Relaxed point defects in CaAl2Ge2O8 (P-3)

Each is one defect in a periodic cell, named by the atoms that it adds and removes. Nearby atoms may have rearranged, and its site needn't be the most stable one. Unless it was free, the lattice is the bulk crystal's, which may come from another functional.

Al in place of one O atom (Al17Ca8Ge16O63, charge +4, atomic moments summing to 0.7 μB), loosely relaxed in r2SCAN:
104
Lattice="-5.2332 -9.0642 0 -10.4664 0 0 0 0 -14.992" pbc="T T T"
Ca -12.935 -4.382 -14.967
Ca -5.32 -0.184 -14.965
Al -5.237 -5.981 -14.573
O -6.933 -6.22 -14.098
O -2.089 -0.092 -13.837
O -4.536 -4.614 -13.722
O -9.99 -4.65 -13.552
O -9.559 -7.445 -13.461
O -12.333 -6.292 -13.541
O -7.354 -0.016 -13.482
O -1.675 -2.858 -13.437
O -9.512 -1.794 -13.444
O -4.348 -1.786 -13.362
Ge -7.812 -7.542 -13.345
O -4.661 -7.387 -13.328
O -6.925 -2.986 -13.344
Ge -13.317 -7.593 -12.918
Al -10.649 -6.15 -12.917
Ge -5.241 -3.236 -12.85
Al -2.669 -1.507 -12.908
Ge -10.508 -3.118 -12.797
Al -7.875 -1.592 -12.8
O -7.093 -7.42 -11.679
Al -5.264 -7.385 -11.518
O -2.335 -1.203 -11.267
O -13.901 -7.582 -11.186
O -10.955 -6.249 -11.236
O -5.033 -3.501 -11.103
O -10.292 -3.246 -11.109
O -7.752 -1.315 -11.13
Al -7.621 -7.394 -9.896
Ge -4.951 -5.493 -9.787
O -5.793 -7.219 -9.684
Ge -10.443 -6.01 -9.587
Al -13.081 -7.436 -9.491
Ge -2.407 -1.338 -9.538
O -8.665 -6.091 -9.392
Al -10.324 -3.001 -9.417
Al -5.104 -2.821 -9.442
Ge -7.773 -1.381 -9.41
O -8.219 -8.794 -9.049
O -13.867 -5.922 -9.029
O -11.421 -7.332 -8.884
O -3.444 -2.624 -8.915
O -11.239 -1.581 -8.91
O -6.071 -1.484 -8.914
O -13.681 -8.927 -8.774
O -10.959 -4.52 -8.781
O -8.694 -2.747 -8.786
O -5.764 -4.334 -8.746
Ca -10.452 -8.938 -7.369
Ca -12.968 -4.464 -7.389
Ca -7.806 -4.464 -7.435
Ca -15.584 -9.037 -7.338
O -9.397 -7.25 -6.151
O -6.744 -6.217 -6.24
O -12.022 -2.739 -6.188
O -7.148 -9.022 -6.134
O -9.732 -4.531 -6.062
O -4.495 -4.412 -6.055
O -4.243 -1.61 -6.065
O -14.647 -7.306 -5.993
O -6.849 -2.752 -6.039
O -9.432 -1.636 -6.012
O -12.091 -6.139 -5.887
O -12.343 -8.957 -5.804
Ge -7.765 -7.485 -5.509
Al -5.164 -5.94 -5.508
Ge -10.421 -3.003 -5.471
Al -2.577 -1.469 -5.513
Al -10.407 -6.013 -5.365
Ge -5.208 -2.934 -5.371
Al -7.807 -1.449 -5.33
Ge -13.061 -7.454 -5.18
O -7.584 -7.382 -3.789
O -5.183 -5.673 -3.783
O -10.556 -3.315 -3.789
O -2.55 -1.55 -3.814
O -10.433 -6.492 -3.711
O -5.358 -2.861 -3.646
O -8.019 -1.448 -3.64
O -13.402 -7.343 -3.461
Ge -5.361 -6.299 -2.225
Al -7.967 -7.682 -2.141
Al -10.613 -3.162 -2.117
Ge -2.795 -1.647 -2.13
Ge -10.535 -6.23 -2.017
Al -5.355 -3.248 -1.98
Ge -7.936 -1.615 -1.951
Al -13.208 -7.637 -1.783
O -6.275 -7.63 -1.495
O -3.479 -0.108 -1.549
O -8.885 -6.379 -1.357
O -11.194 -4.69 -1.444
O -3.717 -2.981 -1.395
O -9.049 -2.867 -1.365
O -1.189 -1.932 -1.4
O -11.556 -7.464 -1.227
O -5.89 -4.846 -1.221
O -6.376 -2.01 -1.201
O -8.546 -0.119 -1.202
O -3.956 -6.483 -0.97
Ca -10.57 -0.424 -0.11
Ca -8.142 -4.474 -0.034

Al in place of one O atom (Al17Ca8Ge16O63, charge -2, atomic moments summing to 0.5 μB), loosely relaxed in r2SCAN:
104
Lattice="-5.2332 -9.0642 0 -10.4664 0 0 0 0 -14.992" pbc="T T T"
Ca -15.661 -9.048 -14.979
Ca -13.007 -4.49 -14.988
Ca -10.473 -9.003 -14.929
O -6.811 -6.161 -14.075
O -9.367 -7.306 -13.763
O -11.999 -6.162 -13.794
O -14.572 -7.375 -13.728
O -9.737 -4.436 -13.678
O -4.502 -4.527 -13.604
O -6.849 -2.798 -13.559
O -1.602 -2.761 -13.613
O -4.257 -1.699 -13.589
O -9.416 -1.62 -13.583
O -12.335 -8.984 -13.549
O -7.111 -9.032 -13.547
Al -5.226 -6.105 -13.357
Al -10.386 -6.007 -13.157
Ge -10.419 -2.956 -12.98
Al -2.614 -1.448 -12.952
Ge -7.712 -7.351 -12.928
Ge -5.21 -3.04 -12.905
Al -7.777 -1.403 -12.93
Ge -12.945 -7.403 -12.714
O -10.3 -5.987 -11.443
O -10.463 -2.908 -11.265
O -2.906 -1.656 -11.275
Al -5.75 -7.687 -11.184
O -5.3 -3.388 -11.213
O -7.693 -1.451 -11.221
O -14.669 -8.247 -10.741
O -6.986 -8.569 -10.308
Al -13.4 -7.665 -9.669
Ge -10.543 -6.099 -9.748
Al -10.449 -3.032 -9.564
Ge -2.528 -1.316 -9.604
Al -5.084 -3.006 -9.538
Ge -7.776 -1.548 -9.504
Ge -5.418 -6 -9.407
O -11.627 -7.428 -9.299
Al -7.81 -7.666 -9.035
O -8.926 -6.313 -9.012
O -11.147 -4.576 -9.04
O -8.782 -2.916 -8.951
O -3.452 -2.776 -8.952
O -6.095 -1.691 -8.952
O -3.658 -6.233 -8.891
O -11.381 -1.697 -8.891
O -5.785 -4.388 -8.69
O -8.295 -0.09 -8.629
O -3.417 -0.084 -8.597
O -6.399 -7.05 -8.168
Ca -10.673 -9.012 -7.565
Ca -2.658 -4.504 -7.629
Ca -15.654 -9.018 -7.515
Ca -7.808 -4.6 -7.525
O -9.464 -7.321 -6.175
O -12.099 -6.217 -6.177
O -9.841 -4.485 -6.214
O -4.548 -4.481 -6.06
O -6.909 -2.795 -6.124
O -1.684 -2.791 -6.15
O -9.505 -1.64 -6.128
O -4.305 -1.601 -6.093
O -12.42 -9.016 -5.997
O -7.138 -9.004 -6.044
O -4.287 -7.33 -6.043
O -6.97 -6.034 -5.789
Al -10.461 -6 -5.554
Ge -10.502 -2.982 -5.531
Ge -5.257 -2.963 -5.475
Al -7.878 -1.476 -5.463
Al -2.647 -1.452 -5.501
Ge -13.098 -7.485 -5.42
Ge -7.866 -7.511 -5.4
Al -5.247 -5.975 -5.427
O -10.415 -5.985 -3.857
O -10.451 -3.019 -3.816
O -5.346 -2.945 -3.755
O -2.645 -1.58 -3.795
O -7.924 -1.425 -3.768
O -7.975 -7.703 -3.7
O -13.044 -7.403 -3.71
O -5.136 -5.981 -3.736
Ge -10.419 -6.008 -2.138
Al -10.462 -2.981 -2.12
Al -5.225 -2.985 -2.061
Ge -2.619 -1.476 -2.079
Ge -7.837 -1.444 -2.059
Al -13.042 -7.483 -2.007
Al -7.83 -7.539 -2.011
Ge -5.196 -6.013 -2.031
O -11.363 -7.36 -1.487
O -6.146 -7.414 -1.504
O -8.767 -6.134 -1.502
O -11.109 -4.499 -1.494
O -8.843 -2.774 -1.451
O -0.96 -1.659 -1.468
O -13.715 -8.996 -1.406
O -8.495 -9.047 -1.368
O -14.019 -6.156 -1.375
O -5.879 -4.492 -1.419
O -3.587 -2.822 -1.435
O -6.202 -1.663 -1.406
Ca -7.846 -4.405 -0.073

Ge in place of one O atom (Al16Ca8Ge17O63, charge +2), loosely relaxed in r2SCAN:
104
Lattice="-5.2332 -9.0642 0 -10.4664 0 0 0 0 -14.992" pbc="T T T"
O -12.422 -9.044 -13.564
O -9.503 -7.364 -13.594
O -9.798 -4.531 -13.568
O -1.652 -2.826 -13.554
O -9.486 -1.654 -13.558
O -4.241 -1.619 -13.565
O -7.114 -9.028 -13.549
O -12.13 -6.189 -13.538
O -6.857 -2.826 -13.539
O -4.336 -7.372 -13.444
O -6.869 -6.098 -13.432
O -4.52 -4.519 -13.439
Ge -7.86 -7.497 -13.029
Ge -10.455 -3.011 -12.952
Al -2.609 -1.486 -12.974
Ge -13.097 -7.541 -12.924
Al -10.483 -6.027 -12.938
Ge -5.21 -2.964 -12.919
Al -7.842 -1.491 -12.923
Al -5.216 -5.991 -12.807
O -7.572 -7.665 -11.274
O -13.202 -7.497 -11.209
O -10.309 -6.167 -11.243
O -10.496 -2.949 -11.23
O -4.967 -2.896 -11.212
O -7.791 -1.523 -11.223
O -2.342 -1.235 -11.221
Ge -5.971 -8.971 -11.042
Ge -5.181 -6.031 -10.021
Al -13.115 -7.541 -9.504
Al -7.898 -7.516 -9.521
Ge -10.492 -6.027 -9.531
Al -5.261 -3.075 -9.534
Al -10.478 -3.009 -9.525
Ge -7.846 -1.529 -9.503
Ge -2.684 -1.515 -9.474
O -6.126 -7.577 -9.266
O -5.963 -4.639 -9.141
O -8.604 -9.035 -8.956
O -3.686 -6.209 -9.009
O -0.964 -1.576 -8.987
O -11.473 -7.353 -8.887
O -8.821 -6.187 -8.91
O -11.194 -4.509 -8.948
O -8.853 -2.853 -8.885
O -3.596 -2.883 -8.899
O -6.211 -1.758 -8.852
O -8.526 -0.006 -8.893
Ca -2.682 -4.626 -7.471
Ca -7.794 -4.524 -7.485
Ca -10.524 -9.06 -7.434
Ca -15.655 -8.997 -7.41
O -6.849 -6.283 -6.159
O -1.657 -2.859 -6.161
O -12.448 -9.06 -6.081
O -9.488 -7.383 -6.105
O -4.235 -7.33 -6.08
O -12.082 -6.223 -6.087
O -9.786 -4.543 -6.134
O -4.629 -4.52 -6.121
O -6.905 -2.825 -6.09
O -9.515 -1.68 -6.111
O -4.266 -1.691 -6.121
O -1.966 -0.03 -6.146
Ge -7.847 -7.584 -5.46
Al -10.44 -6.039 -5.455
Ge -10.483 -3.038 -5.49
Al -2.622 -1.536 -5.483
Ge -13.068 -7.537 -5.41
Al -5.248 -6.03 -5.442
Ge -5.258 -3.001 -5.444
Al -7.885 -1.505 -5.448
O -10.404 -6.079 -3.756
O -10.495 -3.059 -3.774
O -7.904 -1.467 -3.753
O -2.628 -1.522 -3.783
O -7.776 -7.576 -3.748
O -13.081 -7.5 -3.702
O -5.245 -5.992 -3.741
O -5.261 -2.983 -3.733
Al -7.845 -7.532 -2.051
Al -10.477 -3.004 -2.077
Ge -2.62 -1.489 -2.071
Al -13.072 -7.523 -2.01
Ge -10.453 -6.018 -2.045
Ge -5.235 -6.02 -2.026
Al -5.231 -3.003 -2.039
Ge -7.857 -1.491 -2.046
O -13.719 -9.036 -1.368
O -8.507 -9.039 -1.395
O -11.439 -7.334 -1.367
O -6.226 -7.338 -1.356
O -8.808 -6.203 -1.386
O -11.13 -4.505 -1.403
O -5.874 -4.502 -1.356
O -8.851 -2.814 -1.398
O -3.598 -2.811 -1.387
O -6.219 -1.69 -1.386
O -0.973 -1.67 -1.421
O -3.604 -6.224 -1.343
Ca -15.662 -9.053 -0.076
Ca -10.497 -9.058 -0.065
Ca -7.847 -4.475 -0.042
Ca -2.614 -4.512 -0.032

Ge in place of one O atom (Al16Ca8Ge17O63, charge +4), loosely relaxed in r2SCAN:
104
Lattice="-5.2332 -9.0642 0 -10.4664 0 0 0 0 -14.992" pbc="T T T"
Ca -8.044 -4.44 -14.983
Al -5.218 -6.084 -14.845
O -9.461 -7.394 -13.581
O -4.404 -7.286 -13.566
O -12.142 -6.231 -13.607
O -6.684 -6.248 -13.648
O -4.643 -4.781 -13.574
O -4.219 -1.857 -13.611
O -1.959 -0.042 -13.633
O -12.443 -9.059 -13.532
O -9.832 -4.588 -13.531
O -6.874 -2.905 -13.541
O -12.054 -2.826 -13.514
O -9.428 -1.77 -13.52
Ge -7.814 -7.583 -13.007
Ge -13.12 -7.545 -12.957
Al -10.496 -6.101 -12.93
Ge -5.234 -3.132 -12.947
Al -7.807 -1.538 -12.877
Al -2.616 -1.535 -12.911
Ge -10.43 -3.066 -12.836
Ge -5.248 -6.142 -12.192
O -13.533 -7.353 -11.284
O -7.46 -7.296 -11.334
O -5.127 -3.449 -11.257
O -10.575 -6.232 -11.247
O -7.676 -1.47 -11.197
O -2.718 -1.345 -11.24
O -10.412 -3.06 -11.143
Al -13.111 -7.51 -9.574
Al -7.854 -7.504 -9.615
Al -5.203 -2.994 -9.559
Ge -10.486 -6.005 -9.535
Ge -7.814 -1.475 -9.477
Ge -2.627 -1.451 -9.514
Ge -5.257 -5.99 -9.444
Al -10.462 -2.97 -9.446
O -8.546 -8.973 -8.957
O -6.19 -7.381 -8.975
O -8.807 -6.166 -8.992
O -3.593 -6.129 -8.955
O -5.978 -4.489 -8.954
O -13.733 -9.007 -8.901
O -11.503 -7.32 -8.899
O -11.126 -4.497 -8.87
O -3.573 -2.829 -8.926
O -6.143 -1.661 -8.911
O -0.977 -1.614 -8.897
O -8.825 -2.769 -8.825
Ca -15.671 -9.059 -7.432
Ca -10.497 -8.977 -7.427
Ca -13.037 -4.492 -7.437
Ca -7.921 -4.47 -7.439
O -4.612 -4.39 -6.205
O -1.662 -2.772 -6.155
O -7.155 -9 -6.086
O -6.879 -6.149 -6.127
O -9.847 -4.554 -6.09
O -4.282 -1.591 -6.088
O -9.437 -7.35 -5.997
O -4.276 -7.289 -6.046
O -6.924 -2.747 -6.049
O -9.518 -1.662 -6.023
O -12.452 -8.963 -5.863
O -12.147 -6.155 -5.84
Al -5.24 -5.905 -5.588
Ge -10.511 -3.022 -5.478
Al -2.626 -1.444 -5.51
Ge -7.778 -7.498 -5.387
Al -10.451 -6.045 -5.353
Ge -5.265 -2.915 -5.438
Al -7.894 -1.452 -5.356
Ge -13.168 -7.471 -5.234
O -5.114 -5.539 -3.883
O -10.602 -3.263 -3.779
O -2.609 -1.422 -3.805
O -7.375 -7.407 -3.67
O -10.314 -6.355 -3.67
O -5.344 -2.868 -3.704
O -8.019 -1.394 -3.653
O -13.517 -7.368 -3.495
Ge -5.13 -6.21 -2.357
Al -10.499 -3.119 -2.111
Ge -2.664 -1.575 -2.114
Al -7.784 -7.587 -2.01
Ge -10.41 -6.16 -1.979
Al -5.252 -3.165 -2.03
Ge -7.857 -1.566 -1.969
Al -13.102 -7.626 -1.842
O -11.071 -4.631 -1.378
O -8.909 -2.875 -1.392
O -3.606 -2.933 -1.437
O -11.51 -1.847 -1.422
O -3.238 -0.033 -1.417
O -11.448 -7.448 -1.311
O -6.084 -7.325 -1.251
O -8.76 -6.299 -1.302
O -6.259 -1.909 -1.276
O -5.732 -4.793 -1.237
O -8.481 -0.073 -1.203
O -3.751 -6.343 -1.107
Ca -12.866 -4.39 0.001
Ca -10.496 -0.372 -0.005
Ca -5.21 -0.114 -0.009

Ge in place of one O atom (Al16Ca8Ge17O63, charge -2), loosely relaxed in r2SCAN:
104
Lattice="-5.2332 -9.0642 0 -10.4664 0 0 0 0 -14.992" pbc="T T T"
Ca -2.683 -4.563 -14.987
Ca -10.454 -0.174 -14.967
Ca -7.692 -4.496 -14.942
Ca -5.302 -0.185 -14.832
O -4.875 -4.582 -14.378
O -14.745 -7.556 -13.705
O -6.869 -6.353 -13.744
O -1.988 -0.129 -13.659
O -9.499 -7.513 -13.561
O -12.107 -6.357 -13.595
O -9.783 -4.662 -13.588
O -12.08 -2.92 -13.614
O -4.292 -1.895 -13.536
O -9.449 -1.802 -13.533
Al -5.155 -6.014 -13.418
O -6.928 -2.934 -13.41
O -7.193 -0.072 -13.377
Ge -7.814 -7.651 -13.013
Al -10.474 -6.163 -12.955
Al -2.658 -1.637 -12.985
Ge -10.445 -3.138 -12.937
Ge -13.17 -7.586 -12.844
Ge -5.268 -3.233 -12.677
Al -7.827 -1.593 -12.721
Ge -3.917 -4.981 -11.598
O -7.646 -7.447 -11.312
O -2.531 -1.416 -11.298
O -10.489 -6.259 -11.248
O -10.572 -3.307 -11.226
O -5.713 -2.272 -11.151
O -13.207 -7.655 -11.108
O -8.394 -1.459 -11.095
Ge -5.115 -5.784 -9.655
Al -7.758 -7.427 -9.615
Al -10.461 -3.024 -9.55
Al -5.328 -2.812 -9.553
Ge -2.602 -1.427 -9.591
Ge -10.489 -6.041 -9.548
Al -13.133 -7.519 -9.4
Ge -7.923 -1.457 -9.435
O -6.139 -7.161 -8.984
O -8.418 -8.936 -8.946
O -8.815 -6.169 -8.95
O -11.134 -4.529 -8.871
O -5.918 -4.343 -8.857
O -3.663 -2.672 -8.914
O -11.428 -1.668 -8.937
O -11.457 -7.352 -8.83
O -8.87 -2.842 -8.802
O -13.785 -9.014 -8.726
O -3.604 -6.218 -8.682
O -6.308 -1.577 -8.707
Ca -5.295 -8.944 -7.554
Ca -10.409 -9.001 -7.501
Ca -7.827 -4.526 -7.522
Ca -2.635 -4.467 -7.536
O -12.344 -9.062 -6.054
O -7.209 -9.026 -6.103
O -14.695 -7.41 -6.089
O -9.486 -7.319 -6.062
O -6.847 -6.212 -6.091
O -9.786 -4.509 -6.059
O -4.549 -4.521 -6.094
O -6.895 -2.853 -6.07
O -1.633 -2.8 -6.116
O -4.244 -1.672 -6.131
O -9.494 -1.622 -6.071
O -12.109 -6.171 -6.027
Al -5.19 -6.054 -5.502
Ge -10.457 -2.979 -5.454
Ge -5.231 -3.001 -5.476
Al -7.839 -1.491 -5.455
Al -2.617 -1.484 -5.475
Ge -13.055 -7.555 -5.429
Ge -7.844 -7.516 -5.411
Al -10.466 -6.002 -5.396
O -5.099 -6.172 -3.819
O -5.153 -2.908 -3.769
O -7.872 -1.589 -3.754
O -2.576 -1.419 -3.782
O -13 -7.653 -3.716
O -7.829 -7.495 -3.698
O -10.428 -6.066 -3.699
O -10.529 -3.041 -3.739
Ge -5.247 -6.12 -2.106
Al -5.263 -3.105 -2.073
Ge -2.656 -1.545 -2.07
Al -13.075 -7.607 -2.016
Al -7.858 -7.596 -1.989
Ge -10.458 -6.109 -1.975
Al -10.507 -3.09 -2.038
Ge -7.872 -1.579 -2.037
O -6.104 -4.614 -1.759
O -14.063 -6.263 -1.452
O -3.607 -2.918 -1.487
O -11.439 -7.457 -1.362
O -6.183 -7.478 -1.433
O -11.169 -4.589 -1.394
O -8.877 -2.893 -1.396
O -6.243 -1.808 -1.37
O -1.018 -1.76 -1.412
O -8.511 -0.055 -1.39
O -3.334 -0.045 -1.404
O -8.815 -6.268 -1.33

Ge in place of one O atom (Al16Ca8Ge17O63, charge -4), loosely relaxed in r2SCAN:
104
Lattice="-5.2332 -9.0642 0 -10.4664 0 0 0 0 -14.992" pbc="T T T"
O -4.578 -6.708 -14.961
Ca -8.012 -4.476 -14.962
Ca -10.501 -9.039 -14.873
Ca -5.23 -9.027 -14.915
Ca -13.178 -4.769 -14.948
O -9.499 -1.894 -13.723
O -2.172 -0.013 -13.707
O -7.061 -6.1 -13.638
O -9.965 -4.64 -13.553
O -1.751 -2.875 -13.563
O -7.189 -0.082 -13.645
O -12.181 -6.323 -13.502
O -6.94 -2.921 -13.539
O -4.373 -1.719 -13.497
O -9.562 -7.419 -13.409
Al -5.264 -6.186 -13.429
O -4.586 -4.538 -13.448
Al -7.923 -1.533 -12.995
Al -2.709 -1.515 -12.959
Ge -7.838 -7.533 -12.907
Ge -10.558 -3.089 -12.941
Al -10.59 -6.142 -12.758
Ge -5.322 -3.069 -12.825
Ge -13.141 -7.689 -12.69
Ge -4.864 -8.031 -11.866
O -7.823 -1.648 -11.291
O -2.681 -1.388 -11.258
O -12.128 -7.712 -11.196
O -7.854 -7.455 -11.179
O -10.577 -2.875 -11.23
O -10.277 -5.688 -11.124
O -5.271 -3.078 -11.106
Ge -5.208 -6.013 -9.908
Al -12.963 -7.551 -9.671
Ge -7.794 -1.508 -9.585
Al -7.775 -7.444 -9.473
Al -10.446 -2.976 -9.53
Ge -2.552 -1.399 -9.549
Ge -10.447 -5.962 -9.431
Al -5.174 -3.035 -9.396
O -13.955 -6.233 -9.074
O -13.648 -9.04 -8.949
O -8.473 -8.97 -8.868
O -8.785 -2.838 -8.916
O -3.505 -2.723 -8.872
O -11.369 -1.587 -8.91
O -6.154 -1.625 -8.908
O -11.399 -7.292 -8.751
O -6.182 -7.284 -8.795
O -8.793 -6.162 -8.793
O -11.145 -4.436 -8.808
O -5.627 -4.395 -8.448
Ca -5.168 -8.913 -7.589
Ca -2.861 -4.599 -7.582
Ca -10.438 -9.054 -7.536
Ca -7.658 -4.562 -7.505
O -7.207 -0.021 -6.216
O -9.517 -7.349 -6.12
O -12.112 -6.174 -6.113
O -9.753 -4.505 -6.101
O -1.671 -2.857 -6.12
O -9.503 -1.658 -6.142
O -1.962 -0.028 -6.055
O -4.263 -7.358 -5.953
O -6.873 -2.853 -6.047
O -4.286 -1.713 -6.026
O -6.866 -6.227 -5.919
O -4.513 -4.589 -5.775
Ge -13.029 -7.563 -5.5
Al -10.466 -5.997 -5.486
Ge -10.48 -3.001 -5.502
Al -7.863 -1.502 -5.502
Ge -7.891 -7.579 -5.423
Al -2.629 -1.546 -5.423
Ge -5.254 -3.044 -5.334
Al -5.25 -6.085 -5.173
O -12.755 -7.774 -3.825
O -10.478 -5.897 -3.784
O -10.502 -2.934 -3.779
O -7.879 -1.528 -3.805
O -8.16 -7.736 -3.739
O -2.669 -1.655 -3.723
O -5.358 -2.994 -3.621
O -5.437 -6.219 -3.499
Al -13.007 -7.504 -2.156
Al -7.918 -7.625 -2.054
Ge -10.458 -6.01 -2.065
Al -10.517 -2.978 -2.072
Ge -7.859 -1.462 -2.085
Ge -2.705 -1.559 -1.997
O -13.803 -5.976 -1.939
Al -5.3 -3.115 -1.919
Ge -5.153 -6.208 -1.708
O -13.755 -8.982 -1.506
O -6.302 -7.612 -1.476
O -8.87 -2.79 -1.471
O -11.398 -7.368 -1.422
O -8.815 -6.226 -1.431
O -11.103 -4.498 -1.395
O -6.262 -1.722 -1.355
O -1.039 -1.689 -1.389
O -3.435 -0.05 -1.427
O -5.938 -4.616 -1.273
O -3.653 -2.895 -1.316

Ge in place of one O atom (Al16Ca8Ge17O63, charge +1, atomic moments summing to 0.6 μB), loosely relaxed in r2SCAN:
104
Lattice="-5.2332 -9.0642 0 -10.4664 0 0 0 0 -14.992" pbc="T T T"
Ca -2.649 -4.549 -14.984
O -14.691 -7.351 -13.652
O -9.501 -7.396 -13.622
O -12.079 -6.204 -13.575
O -9.755 -4.546 -13.585
O -12.087 -2.872 -13.58
O -9.469 -1.674 -13.559
O -4.249 -1.749 -13.574
O -1.936 -0.042 -13.606
O -6.859 -6.19 -13.466
O -6.871 -2.866 -13.522
O -7.133 -0.007 -13.546
O -4.541 -4.614 -13.367
Ge -7.864 -7.578 -13.041
Ge -13.058 -7.549 -12.971
Al -10.441 -6.04 -12.962
Al -2.614 -1.562 -12.954
Ge -5.231 -3.055 -12.869
Ge -10.436 -3.034 -12.945
Al -7.828 -1.51 -12.914
Al -5.209 -6.148 -12.781
O -7.673 -7.726 -11.283
O -13.327 -7.436 -11.26
O -10.36 -6.224 -11.269
O -10.417 -3.107 -11.229
O -5.204 -2.978 -11.156
O -2.543 -1.495 -11.245
O -7.845 -1.412 -11.218
Ge -5.702 -8.459 -11.084
Ge -5.168 -5.809 -9.981
Ge -10.48 -6.025 -9.56
Al -13.133 -7.463 -9.541
Al -7.877 -7.512 -9.548
Al -10.475 -2.999 -9.529
Al -5.288 -2.967 -9.452
Ge -2.642 -1.502 -9.519
Ge -7.88 -1.444 -9.501
O -6.092 -7.424 -9.308
O -3.639 -6.097 -9.015
O -13.805 -8.977 -8.91
O -8.523 -9.015 -8.918
O -11.479 -7.351 -8.932
O -8.808 -6.179 -8.941
O -11.151 -4.519 -8.93
O -5.949 -4.517 -8.94
O -8.851 -2.787 -8.871
O -0.995 -1.683 -8.875
O -3.636 -2.793 -8.844
O -6.243 -1.622 -8.84
Ca -10.485 -9.023 -7.462
Ca -5.235 -9.024 -7.465
Ca -7.835 -4.499 -7.493
Ca -2.664 -4.541 -7.499
O -6.854 -6.255 -6.166
O -12.435 -9.058 -6.104
O -9.494 -7.339 -6.11
O -4.251 -7.339 -6.114
O -12.098 -6.208 -6.103
O -9.802 -4.514 -6.103
O -4.588 -4.509 -6.094
O -6.898 -2.829 -6.084
O -1.668 -2.84 -6.098
O -9.514 -1.655 -6.085
O -4.281 -1.657 -6.078
O -1.972 -0.002 -6.117
Ge -13.08 -7.536 -5.451
Ge -7.854 -7.547 -5.46
Al -5.24 -6.025 -5.469
Ge -10.486 -3.006 -5.454
Al -7.871 -1.496 -5.452
Al -2.633 -1.506 -5.458
Al -10.466 -6.015 -5.45
Ge -5.252 -3 -5.436
O -10.471 -6.048 -3.75
O -5.281 -6.027 -3.767
O -7.843 -1.497 -3.755
O -2.61 -1.49 -3.759
O -13.108 -7.548 -3.74
O -7.851 -7.532 -3.748
O -10.47 -3.029 -3.738
O -5.236 -3.015 -3.723
Ge -5.221 -6.051 -2.053
Al -13.062 -7.56 -2.045
Al -7.846 -7.546 -2.05
Ge -10.459 -6.042 -2.035
Al -10.474 -3.035 -2.041
Al -5.22 -3.031 -2.03
Ge -7.85 -1.525 -2.046
Ge -2.608 -1.505 -2.047
O -8.505 -9.052 -1.395
O -11.427 -7.39 -1.395
O -6.212 -7.373 -1.39
O -14.04 -6.23 -1.415
O -8.808 -6.215 -1.389
O -11.141 -4.535 -1.382
O -5.852 -4.538 -1.359
O -8.836 -2.851 -1.393
O -3.586 -2.835 -1.387
O -11.43 -1.693 -1.4
O -6.215 -1.727 -1.376
O -8.486 -0.001 -1.386
Ca -10.431 -0.016 -0.053
Ca -7.815 -4.514 -0.01
Ca -5.238 -0.051 -0.035

Ge in place of one O atom (Al16Ca8Ge17O63, charge +3, atomic moments summing to 0.8 μB), loosely relaxed in r2SCAN:
104
Lattice="-5.2332 -9.0642 0 -10.4664 0 0 0 0 -14.992" pbc="T T T"
Ca -12.84 -4.374 -14.978
Ca -5.205 -0.056 -14.939
Al -5.146 -5.97 -14.613
O -6.801 -6.171 -13.931
O -4.43 -4.593 -13.752
O -4.378 -7.401 -13.737
O -7.156 -9.051 -13.625
O -12.146 -6.25 -13.604
O -9.403 -7.376 -13.469
O -9.866 -4.569 -13.547
O -6.834 -2.918 -13.527
O -12.047 -2.762 -13.531
O -9.402 -1.756 -13.546
O -4.253 -1.755 -13.505
O -12.403 -9.041 -13.448
Ge -7.681 -7.462 -13.076
Ge -13.199 -7.533 -13.025
Ge -5.177 -3.171 -12.953
Al -10.497 -6.091 -12.937
Ge -10.429 -3.029 -12.854
Al -7.777 -1.556 -12.895
Al -2.609 -1.468 -12.924
Ge -5.109 -6.314 -11.616
O -7.196 -7.245 -11.354
O -13.738 -7.274 -11.3
O -10.693 -6.162 -11.261
O -5.14 -3.523 -11.239
O -10.402 -3.057 -11.153
O -7.753 -1.476 -11.209
O -2.606 -1.361 -11.242
Al -13.145 -7.5 -9.551
Al -7.792 -7.48 -9.639
Ge -10.498 -6.012 -9.556
Al -5.198 -3.015 -9.557
Al -10.466 -2.983 -9.458
Ge -7.832 -1.489 -9.495
Ge -2.607 -1.439 -9.524
Ge -5.247 -5.984 -9.173
O -8.792 -6.142 -9.093
O -8.553 -8.946 -9.043
O -11.492 -7.376 -8.981
O -6.15 -1.658 -8.958
O -13.767 -9.017 -8.944
O -11.129 -4.511 -8.865
O -3.572 -2.799 -8.926
O -0.969 -1.628 -8.88
O -6.245 -7.376 -8.762
O -8.832 -2.781 -8.819
O -14.018 -6.187 -8.739
O -5.921 -4.432 -8.74
Ca -10.493 -9.036 -7.477
Ca -13.035 -4.457 -7.406
Ca -7.936 -4.468 -7.425
Ca -10.445 -0.038 -7.404
O -7.22 -9.038 -6.135
O -9.498 -7.331 -6.135
O -6.904 -6.171 -6.146
O -9.868 -4.541 -6.111
O -4.571 -4.466 -6.11
O -1.643 -2.761 -6.134
O -4.3 -1.646 -6.051
O -12.446 -8.992 -5.975
O -4.301 -7.358 -6.049
O -12.166 -6.182 -5.985
O -6.898 -2.794 -6.035
O -9.478 -1.674 -6.031
Al -5.264 -5.982 -5.555
Ge -7.859 -7.519 -5.479
Ge -10.491 -3.01 -5.464
Al -2.645 -1.468 -5.472
Al -10.496 -6.048 -5.436
Ge -5.256 -2.988 -5.382
Al -7.851 -1.464 -5.378
Ge -13.147 -7.499 -5.312
O -5.289 -5.765 -3.858
O -7.701 -7.533 -3.755
O -10.508 -3.167 -3.763
O -2.612 -1.536 -3.776
O -10.446 -6.261 -3.747
O -5.312 -3.013 -3.651
O -7.856 -1.382 -3.678
O -13.353 -7.381 -3.583
Ge -5.246 -6.167 -2.242
Al -7.847 -7.631 -2.06
Al -10.475 -3.086 -2.088
Ge -2.665 -1.587 -2.075
Ge -10.437 -6.14 -2.044
Al -5.25 -3.145 -1.952
Ge -7.825 -1.526 -1.979
Al -13.109 -7.579 -1.9
O -6.156 -7.452 -1.412
O -8.797 -6.31 -1.377
O -11.048 -4.607 -1.401
O -3.605 -2.929 -1.38
O -8.876 -2.832 -1.403
O -11.505 -1.834 -1.398
O -3.288 -0.059 -1.404
O -11.459 -7.413 -1.326
O -6.232 -1.85 -1.257
O -3.778 -6.308 -1.153
O -5.797 -4.762 -1.197
O -8.466 -0.033 -1.248
Ca -8.042 -4.466 -0.014
Ca -10.482 -0.276 -0.03
